Relaxed structures from a DFT study of these cases:
- RuO4 adsorbed on a full inhibitor layer of acetylacetone (enol) (bound by Hacac → C5H7O2* + ½ H2; 3.4 per nm²) on bare TiN(100)
- the reaction RuO4 → RuO3* + O* at a full inhibitor layer of acetylacetone (enol) (bound by Hacac → C5H7O2* + ½ H2; 3.4 per nm²) on bare TiN(100)
- the reaction RuO4 → RuO4* (between the inhibitors) at a full inhibitor layer of acetylacetone (enol) (bound by Hacac → C5H7O2* + ½ H2; 3.4 per nm²) on bare TiN(100)
- the reaction [C5H7O2]* + RuO4 → [C5H7O2]O2RuO2* at a full inhibitor layer of acetylacetone (enol) (bound by Hacac → C5H7O2* + ½ H2; 3.4 per nm²) on bare TiN(100)
- the reaction RuO4 → RuO3* + O* at a full inhibitor layer of acetylacetone (enol) (bound by Hacac → C5H7O2* + ½ H2; 3.4 per nm²), less one molecule per cell, on bare TiN(100)

They can include metastable forms and reference structures, such as a clean host or a free molecule. Learned potentials proposed many of the starting structures, and made any amorphous part.

A slab (C30H42N80O16RuTi80), relaxed in r2SCAN+rVV10 with the first 80 atoms held:
249
Lattice="13.3585 0 0 0 13.3585 0 0 0 27.5" pbc="T T F"
N 0 0 6
N 6.679 0 6
Ti 4.676 0.668 6
Ti 11.355 0.668 6
N 2.672 1.336 6
N 9.351 1.336 6
Ti 0.668 2.004 6
Ti 7.347 2.004 6
N 5.343 2.672 6
N 12.023 2.672 6
Ti 3.34 3.34 6
Ti 10.019 3.34 6
N 1.336 4.008 6
N 8.015 4.008 6
Ti 6.011 4.676 6
Ti 12.691 4.676 6
N 4.008 5.343 6
N 10.687 5.343 6
Ti 2.004 6.011 6
Ti 8.683 6.011 6
N 0 6.679 6
N 6.679 6.679 6
Ti 4.676 7.347 6
Ti 11.355 7.347 6
N 2.672 8.015 6
N 9.351 8.015 6
Ti 0.668 8.683 6
Ti 7.347 8.683 6
N 5.343 9.351 6
N 12.023 9.351 6
Ti 3.34 10.019 6
Ti 10.019 10.019 6
N 1.336 10.687 6
N 8.015 10.687 6
Ti 6.011 11.355 6
Ti 12.691 11.355 6
N 4.008 12.023 6
N 10.687 12.023 6
Ti 2.004 12.691 6
Ti 8.683 12.691 6
Ti 0 0 8.112
Ti 6.679 0 8.112
N 4.676 0.668 8.112
N 11.355 0.668 8.112
Ti 2.672 1.336 8.112
Ti 9.351 1.336 8.112
N 0.668 2.004 8.112
N 7.347 2.004 8.112
Ti 5.343 2.672 8.112
Ti 12.023 2.672 8.112
N 3.34 3.34 8.112
N 10.019 3.34 8.112
Ti 1.336 4.008 8.112
Ti 8.015 4.008 8.112
N 6.011 4.676 8.112
N 12.691 4.676 8.112
Ti 4.008 5.343 8.112
Ti 10.687 5.343 8.112
N 2.004 6.011 8.112
N 8.683 6.011 8.112
Ti 0 6.679 8.112
Ti 6.679 6.679 8.112
N 4.676 7.347 8.112
N 11.355 7.347 8.112
Ti 2.672 8.015 8.112
Ti 9.351 8.015 8.112
N 0.668 8.683 8.112
N 7.347 8.683 8.112
Ti 5.343 9.351 8.112
Ti 12.023 9.351 8.112
N 3.34 10.019 8.112
N 10.019 10.019 8.112
Ti 1.336 10.687 8.112
Ti 8.015 10.687 8.112
N 6.011 11.355 8.112
N 12.691 11.355 8.112
Ti 4.008 12.023 8.112
Ti 10.687 12.023 8.112
N 2.004 12.691 8.112
N 8.683 12.691 8.112
N 6.683 0.003 10.229
Ti 4.638 0.654 10.211
Ti 7.372 2.012 10.213
N 5.336 2.672 10.229
N 12.027 2.666 10.225
Ti 3.295 3.326 10.232
Ti 10.03 3.317 10.225
Ti 12.715 4.641 10.236
Ti 6.034 4.687 10.206
N 4.001 5.336 10.234
N 10.689 5.341 10.24
Ti 1.976 6.025 10.218
Ti 8.661 6.023 10.226
Ti 4.673 7.347 10.214
Ti 11.352 7.355 10.23
Ti 0.687 8.672 10.221
Ti 7.382 8.669 10.218
N 5.349 9.35 10.227
N 12.026 9.365 10.248
Ti 3.322 10.031 10.202
Ti 10.004 10.03 10.234
Ti 6.022 11.352 10.215
Ti 8.728 12.686 10.225
N 0 0.003 10.25
Ti 11.383 0.68 10.282
N 2.661 1.335 10.287
N 9.364 1.333 10.269
Ti 0.654 1.974 10.287
N 1.33 3.996 10.284
N 8.022 4.012 10.253
N 6.673 6.685 10.251
N 13.347 6.676 10.262
N 2.674 8.012 10.26
N 9.359 8.018 10.269
N 1.329 10.692 10.252
N 8.017 10.691 10.253
Ti 12.69 11.401 10.253
N 4.002 12.021 10.257
N 10.699 12.029 10.285
Ti 1.984 12.709 10.257
Ti 5.345 2.675 12.196
Ti 4.009 5.345 12.209
Ti 10.682 5.359 12.213
Ti 5.349 9.347 12.201
Ti 12.011 9.345 12.228
N 3.377 9.997 12.248
Ti 6.676 13.352 12.199
N 11.362 0.64 12.309
N 4.71 0.669 12.302
N 0.697 1.994 12.341
N 7.324 2.005 12.317
N 9.996 3.372 12.288
N 5.979 4.673 12.29
N 12.668 4.695 12.292
N 2.007 6.007 12.292
N 8.694 6.015 12.312
N 4.676 7.345 12.293
N 11.341 7.354 12.331
N 0.663 8.671 12.28
N 7.332 8.686 12.287
N 10.032 10.021 12.31
N 12.704 11.346 12.349
N 6.012 11.354 12.3
N 2.002 12.685 12.324
N 8.666 12.704 12.297
Ti 9.31 1.351 12.424
N 3.353 3.354 12.353
Ti 1.342 4.026 12.441
Ti 8.006 4.018 12.375
Ti 0.001 6.698 12.422
Ti 6.682 6.67 12.389
Ti 2.695 7.995 12.438
Ti 9.336 8.024 12.45
Ti 1.358 10.678 12.35
Ti 8.015 10.693 12.398
Ti 4.034 12.005 12.41
Ti 2.711 1.329 12.48
Ti 10.674 12.042 12.489
Ti 12.003 2.669 12.7
Ti 0.038 13.329 12.823
O 9.364 1.396 14.331
O 11.944 2.657 14.344
O 7.741 4.168 14.342
O 1.621 10.299 14.286
O 7.946 10.706 14.321
O 4.024 11.942 14.311
O 3.001 1.281 14.447
O 1.137 4.153 14.402
O 6.553 6.723 14.382
O 13.229 6.796 14.369
O 2.832 7.806 14.376
O 9.186 8.104 14.415
O 10.546 12.061 14.469
O 0.113 13.254 14.566
H 12.362 9.265 14.722
H 5.59 2.116 14.94
H 12.626 11.026 14.912
H 7.335 1.827 15.032
C 6.787 3.889 15.137
C 0.966 9.772 15.22
C 12.875 10.048 15.307
C 6.525 2.435 15.42
C 0.309 4.011 15.359
C 6.03 6.242 15.435
C 12.641 6.291 15.395
C 9.842 1.453 15.517
H 9.933 3.576 15.54
C 3.444 1.137 15.633
C 2.312 7.776 15.553
C 8.702 8.154 15.594
C 7.814 10.506 15.566
C 4.069 12.074 15.575
H 11.184 7.82 15.745
C 10.465 12.392 15.696
H 0.951 2.031 15.766
C 6.005 4.873 15.752
C 12.741 4.98 15.79
H 3.236 5.868 15.898
H 9.313 6.119 15.906
H 4.68 7.819 15.874
H 5.087 10.229 15.897
H 6.461 12.122 15.879
H 3.146 3.235 15.997
C 1.52 8.779 16.065
C 10.273 0.328 16.194
C 9.788 2.763 16.245
C 8.108 9.284 16.177
C 3.925 13.308 16.201
C 0.438 2.849 16.263
C 11.896 7.214 16.302
H 12.524 9.934 16.323
H 3.372 10.233 16.309
H 10.504 10.332 16.328
H 1.544 5.975 16.381
C 2.49 6.515 16.355
C 5.452 7.244 16.383
C 4.292 10.822 16.356
C 7.336 11.684 16.361
H 8.103 12.463 16.352
H 6.388 2.248 16.485
C 3.434 2.338 16.542
C 8.835 6.926 16.457
Ru 0.361 12.965 16.495
H 12.814 2.522 16.577
H 5.374 4.569 16.578
H 6.232 7.963 16.636
H 8.814 2.89 16.729
H 12.165 4.694 16.659
O 1.438 11.692 16.744
H 7.862 6.579 16.801
H 12.606 7.885 16.777
C 10.563 11.325 16.757
H 4.412 2.472 17.001
H 10.556 2.79 17.017
H 1.064 8.616 17.031
H 11.389 6.652 17.078
H 0.988 3.146 17.159
H 7.903 9.215 17.239
H 10.474 0.448 17.25
H 5.058 6.792 17.289
H 11.505 11.455 17.296
H 4.096 13.336 17.27
H 2.729 2.162 17.355
H 2.766 6.742 17.386
H 9.408 7.158 17.355
H 4.522 11.019 17.401
H 7.096 11.429 17.393
H 9.76 11.45 17.485
O 12.858 0.504 17.623

A slab (C30H42N80O12Ti80), relaxed in r2SCAN+rVV10 with the first 80 atoms held:
244
Lattice="13.3585 0 0 0 13.3585 0 0 0 25" pbc="T T F"
N 0 0 6
N 6.679 0 6
Ti 4.676 0.668 6
Ti 11.355 0.668 6
N 2.672 1.336 6
N 9.351 1.336 6
Ti 0.668 2.004 6
Ti 7.347 2.004 6
N 5.343 2.672 6
N 12.023 2.672 6
Ti 3.34 3.34 6
Ti 10.019 3.34 6
N 1.336 4.008 6
N 8.015 4.008 6
Ti 6.011 4.676 6
Ti 12.691 4.676 6
N 4.008 5.343 6
N 10.687 5.343 6
Ti 2.004 6.011 6
Ti 8.683 6.011 6
N 0 6.679 6
N 6.679 6.679 6
Ti 4.676 7.347 6
Ti 11.355 7.347 6
N 2.672 8.015 6
N 9.351 8.015 6
Ti 0.668 8.683 6
Ti 7.347 8.683 6
N 5.343 9.351 6
N 12.023 9.351 6
Ti 3.34 10.019 6
Ti 10.019 10.019 6
N 1.336 10.687 6
N 8.015 10.687 6
Ti 6.011 11.355 6
Ti 12.691 11.355 6
N 4.008 12.023 6
N 10.687 12.023 6
Ti 2.004 12.691 6
Ti 8.683 12.691 6
Ti 0 0 8.112
Ti 6.679 0 8.112
N 4.676 0.668 8.112
N 11.355 0.668 8.112
Ti 2.672 1.336 8.112
Ti 9.351 1.336 8.112
N 0.668 2.004 8.112
N 7.347 2.004 8.112
Ti 5.343 2.672 8.112
Ti 12.023 2.672 8.112
N 3.34 3.34 8.112
N 10.019 3.34 8.112
Ti 1.336 4.008 8.112
Ti 8.015 4.008 8.112
N 6.011 4.676 8.112
N 12.691 4.676 8.112
Ti 4.008 5.343 8.112
Ti 10.687 5.343 8.112
N 2.004 6.011 8.112
N 8.683 6.011 8.112
Ti 0 6.679 8.112
Ti 6.679 6.679 8.112
N 4.676 7.347 8.112
N 11.355 7.347 8.112
Ti 2.672 8.015 8.112
Ti 9.351 8.015 8.112
N 0.668 8.683 8.112
N 7.347 8.683 8.112
Ti 5.343 9.351 8.112
Ti 12.023 9.351 8.112
N 3.34 10.019 8.112
N 10.019 10.019 8.112
Ti 1.336 10.687 8.112
Ti 8.015 10.687 8.112
N 6.011 11.355 8.112
N 12.691 11.355 8.112
Ti 4.008 12.023 8.112
Ti 10.687 12.023 8.112
N 2.004 12.691 8.112
N 8.683 12.691 8.112
N -0.001 0.002 10.241
N 6.678 0.002 10.241
Ti 4.639 0.658 10.221
Ti 11.318 0.658 10.221
Ti 0.7 2.004 10.229
Ti 7.38 2.004 10.229
N 5.343 2.671 10.237
N 12.022 2.671 10.237
Ti 3.308 3.336 10.232
Ti 9.988 3.335 10.232
Ti 6.046 4.686 10.216
Ti 12.725 4.686 10.216
N 4.009 5.341 10.241
N 10.688 5.341 10.241
Ti 1.982 6.021 10.226
Ti 8.662 6.021 10.226
Ti 4.671 7.352 10.231
Ti 11.351 7.352 10.231
Ti 0.696 8.668 10.223
Ti 7.375 8.669 10.223
N 5.344 9.351 10.241
N 12.023 9.351 10.241
Ti 3.313 10.036 10.224
Ti 9.993 10.036 10.224
Ti 6.017 11.35 10.232
Ti 12.696 11.349 10.232
Ti 2.026 12.683 10.228
Ti 8.706 12.683 10.228
N 2.672 1.333 10.269
N 9.351 1.333 10.269
N 1.336 4.011 10.26
N 8.015 4.011 10.26
N 6.672 6.686 10.256
N 13.351 6.685 10.257
N 2.678 8.016 10.261
N 9.358 8.015 10.261
N 1.33 10.687 10.262
N 8.01 10.687 10.263
N 4.015 12.017 10.26
N 10.694 12.017 10.26
Ti 5.337 2.673 12.208
Ti 12.017 2.673 12.208
Ti 4.007 5.351 12.221
Ti 10.686 5.353 12.221
Ti 5.345 9.35 12.22
Ti 12.024 9.349 12.22
Ti 0 13.35 12.217
Ti 6.679 13.35 12.217
N 4.7 0.674 12.325
N 11.379 0.674 12.325
N 0.653 1.997 12.342
N 7.331 1.998 12.343
N 5.985 4.672 12.304
N 12.665 4.672 12.305
N 2.018 6.008 12.304
N 8.697 6.008 12.305
N 4.671 7.346 12.326
N 11.351 7.345 12.325
N 0.656 8.687 12.293
N 7.335 8.687 12.293
N 3.353 10.01 12.298
N 10.033 10.011 12.298
N 6.015 11.353 12.324
N 12.694 11.353 12.325
N 1.99 12.695 12.307
N 8.669 12.695 12.307
Ti 2.674 1.331 12.429
Ti 9.353 1.331 12.428
N 3.356 3.353 12.362
N 10.036 3.353 12.363
Ti 1.343 4.003 12.392
Ti 8.021 4.003 12.391
Ti 0.009 6.674 12.392
Ti 6.687 6.674 12.391
Ti 2.678 8.019 12.423
Ti 9.357 8.019 12.423
Ti 1.336 10.681 12.428
Ti 8.015 10.681 12.427
Ti 4.004 12.025 12.406
Ti 10.683 12.025 12.407
O 2.806 1.248 14.42
O 9.484 1.248 14.419
O 1.064 4.176 14.377
O 7.737 4.178 14.377
O 6.577 6.783 14.39
O 13.261 6.782 14.392
O 2.615 8.039 14.374
O 9.296 8.037 14.372
O 1.34 10.647 14.378
O 8.02 10.644 14.378
O 4.046 11.999 14.366
O 10.726 12 14.367
H 5.585 2.182 14.853
H 12.259 2.187 14.865
H 0.602 1.861 15.195
H 7.282 1.862 15.206
C 0.095 3.944 15.169
C 6.768 3.944 15.168
C 6.442 2.506 15.461
C 13.126 2.507 15.461
C 6.065 6.323 15.456
C 12.749 6.322 15.457
C 3.339 1.258 15.575
C 10.019 1.261 15.573
C 2.268 8.083 15.594
C 8.949 8.08 15.593
C 1.417 10.454 15.63
C 8.099 10.451 15.63
C 4.255 12.277 15.583
C 10.935 12.28 15.584
H 3.378 3.385 15.745
H 10.002 3.39 15.725
C 6.009 4.954 15.778
C 12.697 4.954 15.782
H 3.205 6.194 15.948
H 4.835 8.003 15.918
H 11.515 8.001 15.915
H 5.467 10.552 15.933
H 12.145 10.555 15.939
H 9.916 6.211 15.971
H 0.389 12.288 16.036
H 7.068 12.284 16.039
C 4.024 0.181 16.154
C 10.706 0.186 16.153
C 1.774 9.235 16.227
C 8.455 9.231 16.227
H 8.202 6.208 16.306
C 3.163 2.52 16.377
C 9.841 2.525 16.372
H 1.507 6.238 16.366
C 2.431 6.819 16.393
C 9.108 6.812 16.386
C 5.551 7.348 16.42
C 12.231 7.348 16.419
C 4.699 11.133 16.447
H 6.133 2.359 16.496
H 12.831 2.357 16.501
C 11.378 11.139 16.452
C 1.131 11.642 16.507
C 7.812 11.639 16.508
H 5.384 4.667 16.615
H 12.071 4.665 16.618
H 3.848 10.463 16.594
H 10.526 10.469 16.602
H 2.04 12.236 16.62
H 8.721 12.235 16.618
H 2.122 2.621 16.692
H 8.811 2.595 16.731
H 6.394 7.98 16.711
H 13.072 7.981 16.712
H 4.335 0.306 17.184
H 11.02 0.314 17.182
H 10.507 2.565 17.233
H 3.795 2.535 17.264
H 5.101 6.91 17.307
H 11.777 6.908 17.304
H 1.675 9.184 17.306
H 8.356 9.18 17.305
H 2.667 7.025 17.438
H 9.29 7.01 17.443
H 5.064 11.459 17.42
H 11.743 11.468 17.423
H 0.793 11.347 17.5
H 7.478 11.343 17.501

A slab (C30H42N80O16RuTi80), relaxed in r2SCAN+rVV10 with the first 80 atoms held:
249
Lattice="13.3585 0 0 0 13.3585 0 0 0 27.5" pbc="T T F"
N 0 0 6
N 6.679 0 6
Ti 4.676 0.668 6
Ti 11.355 0.668 6
N 2.672 1.336 6
N 9.351 1.336 6
Ti 0.668 2.004 6
Ti 7.347 2.004 6
N 5.343 2.672 6
N 12.023 2.672 6
Ti 3.34 3.34 6
Ti 10.019 3.34 6
N 1.336 4.008 6
N 8.015 4.008 6
Ti 6.011 4.676 6
Ti 12.691 4.676 6
N 4.008 5.343 6
N 10.687 5.343 6
Ti 2.004 6.011 6
Ti 8.683 6.011 6
N 0 6.679 6
N 6.679 6.679 6
Ti 4.676 7.347 6
Ti 11.355 7.347 6
N 2.672 8.015 6
N 9.351 8.015 6
Ti 0.668 8.683 6
Ti 7.347 8.683 6
N 5.343 9.351 6
N 12.023 9.351 6
Ti 3.34 10.019 6
Ti 10.019 10.019 6
N 1.336 10.687 6
N 8.015 10.687 6
Ti 6.011 11.355 6
Ti 12.691 11.355 6
N 4.008 12.023 6
N 10.687 12.023 6
Ti 2.004 12.691 6
Ti 8.683 12.691 6
Ti 0 0 8.112
Ti 6.679 0 8.112
N 4.676 0.668 8.112
N 11.355 0.668 8.112
Ti 2.672 1.336 8.112
Ti 9.351 1.336 8.112
N 0.668 2.004 8.112
N 7.347 2.004 8.112
Ti 5.343 2.672 8.112
Ti 12.023 2.672 8.112
N 3.34 3.34 8.112
N 10.019 3.34 8.112
Ti 1.336 4.008 8.112
Ti 8.015 4.008 8.112
N 6.011 4.676 8.112
N 12.691 4.676 8.112
Ti 4.008 5.343 8.112
Ti 10.687 5.343 8.112
N 2.004 6.011 8.112
N 8.683 6.011 8.112
Ti 0 6.679 8.112
Ti 6.679 6.679 8.112
N 4.676 7.347 8.112
N 11.355 7.347 8.112
Ti 2.672 8.015 8.112
Ti 9.351 8.015 8.112
N 0.668 8.683 8.112
N 7.347 8.683 8.112
Ti 5.343 9.351 8.112
Ti 12.023 9.351 8.112
N 3.34 10.019 8.112
N 10.019 10.019 8.112
Ti 1.336 10.687 8.112
Ti 8.015 10.687 8.112
N 6.011 11.355 8.112
N 12.691 11.355 8.112
Ti 4.008 12.023 8.112
Ti 10.687 12.023 8.112
N 2.004 12.691 8.112
N 8.683 12.691 8.112
N 6.683 0.003 10.229
Ti 4.638 0.654 10.211
Ti 7.372 2.012 10.213
N 5.337 2.672 10.228
N 12.027 2.666 10.225
Ti 3.295 3.326 10.232
Ti 10.029 3.317 10.225
Ti 12.715 4.642 10.236
Ti 6.034 4.687 10.206
N 4.001 5.336 10.234
N 10.689 5.341 10.24
Ti 1.976 6.025 10.218
Ti 8.661 6.023 10.226
Ti 4.673 7.347 10.214
Ti 11.352 7.355 10.231
Ti 0.687 8.672 10.221
Ti 7.382 8.668 10.219
N 5.349 9.35 10.227
N 12.026 9.365 10.248
Ti 3.322 10.031 10.203
Ti 10.004 10.03 10.234
Ti 6.022 11.352 10.215
Ti 8.728 12.686 10.224
N 0 0.003 10.253
Ti 11.381 0.68 10.281
N 2.662 1.335 10.286
N 9.364 1.333 10.269
Ti 0.654 1.975 10.286
N 1.33 3.996 10.283
N 8.022 4.012 10.253
N 6.673 6.685 10.251
N 13.347 6.676 10.263
N 2.675 8.012 10.26
N 9.359 8.018 10.269
N 1.329 10.692 10.253
N 8.017 10.691 10.252
Ti 12.69 11.4 10.252
N 4.002 12.021 10.257
N 10.699 12.029 10.285
Ti 1.986 12.708 10.256
Ti 5.345 2.675 12.195
Ti 4.008 5.345 12.209
Ti 10.682 5.359 12.213
Ti 5.35 9.346 12.201
Ti 12.012 9.345 12.228
N 3.377 9.997 12.249
Ti 6.676 13.352 12.198
N 11.362 0.641 12.307
N 4.711 0.669 12.302
N 0.696 1.994 12.338
N 7.324 2.005 12.317
N 9.996 3.371 12.288
N 5.979 4.673 12.29
N 12.668 4.695 12.292
N 2.007 6.006 12.293
N 8.694 6.015 12.312
N 4.677 7.345 12.293
N 11.341 7.354 12.332
N 0.663 8.672 12.282
N 7.332 8.686 12.287
N 10.033 10.022 12.31
N 12.704 11.347 12.349
N 6.012 11.353 12.3
N 2.003 12.685 12.321
N 8.667 12.704 12.297
Ti 9.31 1.35 12.426
N 3.353 3.354 12.353
Ti 1.341 4.025 12.442
Ti 8.006 4.018 12.376
Ti 0.001 6.698 12.424
Ti 6.682 6.67 12.389
Ti 2.695 7.995 12.439
Ti 1.358 10.677 12.353
Ti 8.015 10.693 12.398
Ti 4.035 12.005 12.412
Ti 2.712 1.33 12.478
Ti 9.337 8.024 12.45
Ti 10.675 12.041 12.49
Ti 12.002 2.67 12.697
Ti 0.038 13.332 12.804
O 9.364 1.392 14.334
O 11.941 2.661 14.34
O 7.739 4.166 14.343
O 1.621 10.306 14.29
O 7.948 10.705 14.319
O 4.026 11.945 14.313
O 2.999 1.284 14.443
O 1.132 4.144 14.404
O 6.554 6.723 14.382
O 13.23 6.79 14.37
O 2.831 7.811 14.374
O 9.187 8.106 14.415
O 10.549 12.06 14.47
O 0.114 13.265 14.552
H 12.367 9.269 14.726
H 5.586 2.117 14.937
H 12.628 11.03 14.923
H 7.332 1.826 15.034
C 6.785 3.889 15.137
C 0.97 9.778 15.226
C 12.878 10.05 15.315
C 6.52 2.435 15.419
C 0.303 4.003 15.36
C 6.032 6.243 15.436
C 12.644 6.288 15.398
C 9.856 1.455 15.515
H 9.939 3.579 15.539
C 3.428 1.137 15.634
C 2.313 7.778 15.553
C 8.706 8.156 15.594
C 7.817 10.508 15.565
C 4.056 12.074 15.579
C 10.482 12.396 15.697
H 0.944 2.022 15.765
C 6.004 4.874 15.753
C 12.741 4.976 15.793
H 11.193 7.822 15.751
H 3.242 5.873 15.895
H 9.328 6.125 15.908
H 4.684 7.823 15.875
H 5.078 10.233 15.903
H 6.462 12.122 15.874
H 3.13 3.236 15.997
C 1.526 8.783 16.068
C 10.305 0.337 16.191
C 9.79 2.765 16.242
C 8.113 9.287 16.178
C 3.896 13.306 16.206
C 0.425 2.838 16.261
C 11.904 7.214 16.306
H 12.529 9.934 16.331
H 3.362 10.234 16.315
H 10.51 10.338 16.333
H 8.104 12.466 16.346
H 1.548 5.971 16.37
C 2.492 6.515 16.35
C 5.455 7.246 16.384
C 4.281 10.824 16.36
C 7.337 11.687 16.357
H 6.381 2.249 16.485
C 3.42 2.34 16.542
C 8.841 6.929 16.457
Ru 0.361 12.977 16.47
H 12.799 2.509 16.569
H 5.373 4.57 16.578
H 6.236 7.963 16.638
H 8.811 2.888 16.716
H 12.165 4.692 16.663
H 7.868 6.575 16.794
H 12.619 7.883 16.778
C 10.568 11.332 16.761
O 1.398 11.67 16.785
H 4.401 2.474 16.995
H 10.549 2.795 17.023
H 1.075 8.623 17.037
H 11.397 6.655 17.084
H 10.522 0.461 17.243
H 0.969 3.129 17.163
H 7.91 9.219 17.241
H 5.058 6.794 17.289
H 11.503 11.461 17.312
H 4.053 13.33 17.277
H 2.721 2.164 17.359
H 2.761 6.738 17.384
H 9.407 7.162 17.36
H 4.509 11.024 17.405
H 7.098 11.435 17.389
H 9.757 11.46 17.479
O 12.902 0.487 17.668
